Relaxed crystal structures

La2Ni2In (Cmmm), relaxed in PBEsol:
{"group": "Cmmm", "cell": {"a": 3.998, "b": 14.439, "c": 3.837}, "sites": [["La", "4j", 0, 0.3609, 0.5], ["Ni", "4i", 0, 0.1973, 0], ["In", "2a", 0, 0, 0]]}

Ac2NiPdIn (Amm2), relaxed in r2SCAN:
{"group": "Amm2", "cell": {"a": 4.116, "b": 4.245, "c": 15.212}, "sites": [["Ac", "2b", 0.5, 0, 0.362], ["Ac", "2b", 0.5, 0, 0.6303], ["Ni", "2a", 0, 0, 0.1873], ["Pd", "2a", 0, 0, 0.7949], ["In", "2a", 0, 0, 0.0004]]}

Ba4Ni2Ir3In (P2/m), relaxed in r2SCAN:
{"group": "P2/m", "cell": {"a": 7.714, "b": 4.467, "c": 9.627, "beta": 89.01}, "sites": [["In", "1a", 0, 0, 0], ["Ir", "1e", 0.5, 0.5, 0], ["Ni", "2m", 0.3471, 0, 0.0203], ["Ir", "2n", 0.8179, 0.5, 0.0526], ["Ba", "2m", 0.3357, 0, 0.7303], ["Ba", "2n", 0.8216, 0.5, 0.7429]]}

Ba4Ni2Ir3In (P2/m), relaxed in r2SCAN:
{"group": "P2/m", "cell": {"a": 6.994, "b": 4.342, "c": 11.477, "beta": 63.18}, "sites": [["In", "1h", 0.5, 0.5, 0.5], ["Ir", "1e", 0.5, 0.5, 0], ["Ni", "2m", 0.2996, 0, 0.0599], ["Ir", "2n", 0.8833, 0.5, -0.0498], ["Ba", "2m", 0.2802, 0, 0.8045], ["Ba", "2n", 0.8588, 0.5, 0.6926]]}

BaNiPtInGe (P4/nmm), relaxed in r2SCAN:
{"group": "P4/nmm", "origin": 2, "cell": {"a": 4.485, "c": 10.592}, "sites": [["Ba", "2c", 0.25, 0.25, 0.7705], ["Ni", "2a", 0.75, 0.25, 0], ["Pt", "2c", 0.25, 0.25, 0.3418], ["In", "2b", 0.75, 0.25, 0.5], ["Ge", "2c", 0.25, 0.25, 0.0951]]}

NiInHfTe2 (Pmna), relaxed in r2SCAN:
{"group": "Pmna", "cell": {"a": 8.088, "b": 9.939, "c": 6.553}, "sites": [["Hf", "4e", 0.2865, 0, 0], ["Ni", "4h", 0, 0.0916, 0.1415], ["In", "2c", 0.5, 0.5, 0], ["In", "2d", 0, 0.5, 0], ["Te", "4g", 0.25, 0.2402, 0.25], ["Te", "4h", 0, 0.8416, 0.245]]}

Ac2NiPdIn (Pmc21), relaxed in r2SCAN:
{"group": "Pmc2_1", "cell": {"a": 4.096, "b": 7.924, "c": 8.013}, "sites": [["Ac", "2a", 0, 0.4371, 0.172], ["Ac", "2a", 0, 0.0818, 0.8134], ["Ni", "2b", 0.5, 0.6164, 0.3834], ["Pd", "2b", 0.5, 0.8676, 0.6124], ["In", "2b", 0.5, 0.7475, -0.0149]]}

Ac5Ni2Pd2In (P2/m), relaxed in r2SCAN:
{"group": "P2/m", "cell": {"a": 8.288, "b": 4.156, "c": 8.146, "beta": 90.68}, "sites": [["Ac", "2m", 0.1538, 0, 0.6904], ["Ac", "2m", 0.3169, 0, 0.1407], ["Ac", "1h", 0.5, 0.5, 0.5], ["Ni", "2n", 0.392, 0.5, 0.8768], ["Pd", "2n", 0.1288, 0.5, 0.3734], ["In", "1b", 0, 0.5, 0]]}

Ac5Ni2Pd2In (Cmcm), relaxed in r2SCAN:
{"group": "Cmcm", "cell": {"a": 4.145, "b": 12.223, "c": 22.856}, "sites": [["Ac", "4c", 0, 0.1465, 0.25], ["Ac", "8f", 0, 0.8668, 0.1393], ["Ac", "8f", 0, 0.1328, 0.0542], ["Ni", "8f", 0, 0.5812, 0.1532], ["Pd", "8f", 0, 0.4149, 0.0457], ["In", "4c", 0, 0.434, 0.25]]}

Ac5Ni2Pd2In (P4/mbm), relaxed in r2SCAN:
{"group": "P4/mbm", "cell": {"a": 8.079, "c": 8.516}, "sites": [["Ac", "8k", 0.17, 0.67, 0.2203], ["Ac", "2b", 0, 0, 0.5], ["Ni", "4g", 0.3801, 0.8801, 0], ["Pd", "4h", 0.3728, 0.8728, 0.5], ["In", "2a", 0, 0, 0]]}

La5Ni2Pd2In (P2/m), relaxed in r2SCAN:
{"group": "P2/m", "cell": {"a": 7.974, "b": 3.979, "c": 7.935, "beta": 90.64}, "sites": [["La", "2m", 0.1548, 0, 0.6913], ["La", "2m", 0.3208, 0, 0.1395], ["La", "1h", 0.5, 0.5, 0.5], ["Ni", "2n", 0.3804, 0.5, 0.8764], ["Pd", "2n", 0.1314, 0.5, 0.3717], ["In", "1b", 0, 0.5, 0]]}

LaAc4Ni2Pd2In (P2/m), relaxed in r2SCAN:
{"group": "P2/m", "cell": {"a": 8.242, "b": 4.15, "c": 8.043, "beta": 90.56}, "sites": [["Ac", "2m", 0.1603, 0, 0.6878], ["Ac", "2m", 0.3182, 0, 0.1457], ["La", "1h", 0.5, 0.5, 0.5], ["Ni", "2n", 0.395, 0.5, 0.8701], ["Pd", "2n", 0.1302, 0.5, 0.3733], ["In", "1b", 0, 0.5, 0]]}

La2Ac3Ni2Pd2In (P2/m), relaxed in r2SCAN:
{"group": "P2/m", "cell": {"a": 8.096, "b": 4.073, "c": 8.168, "beta": 91.52}, "sites": [["Ac", "2m", 0.1518, 0, 0.6938], ["La", "2m", 0.3193, 0, 0.1361], ["Ac", "1h", 0.5, 0.5, 0.5], ["Ni", "2n", 0.3844, 0.5, 0.8913], ["Pd", "2n", 0.1352, 0.5, 0.3712], ["In", "1b", 0, 0.5, 0]]}

La4AcNi2Pd2In (P2/m), relaxed in r2SCAN:
{"group": "P2/m", "cell": {"a": 8.035, "b": 3.986, "c": 8.027, "beta": 90.86}, "sites": [["La", "2m", 0.1484, 0, 0.6939], ["La", "2m", 0.3189, 0, 0.1341], ["Ac", "1h", 0.5, 0.5, 0.5], ["Ni", "2n", 0.3778, 0.5, 0.883], ["Pd", "2n", 0.1293, 0.5, 0.3715], ["In", "1b", 0, 0.5, 0]]}

La4AcNi2Pd2In (Pmmm), relaxed in r2SCAN:
{"group": "Pmmm", "cell": {"a": 3.93, "b": 4.308, "c": 15.68}, "sites": [["La", "2t", 0.5, 0.5, 0.1252], ["La", "2s", 0.5, 0, 0.3273], ["Ac", "1g", 0, 0.5, 0.5], ["Ni", "2q", 0, 0, 0.1763], ["Pd", "2r", 0, 0.5, 0.2824], ["In", "1a", 0, 0, 0]]}
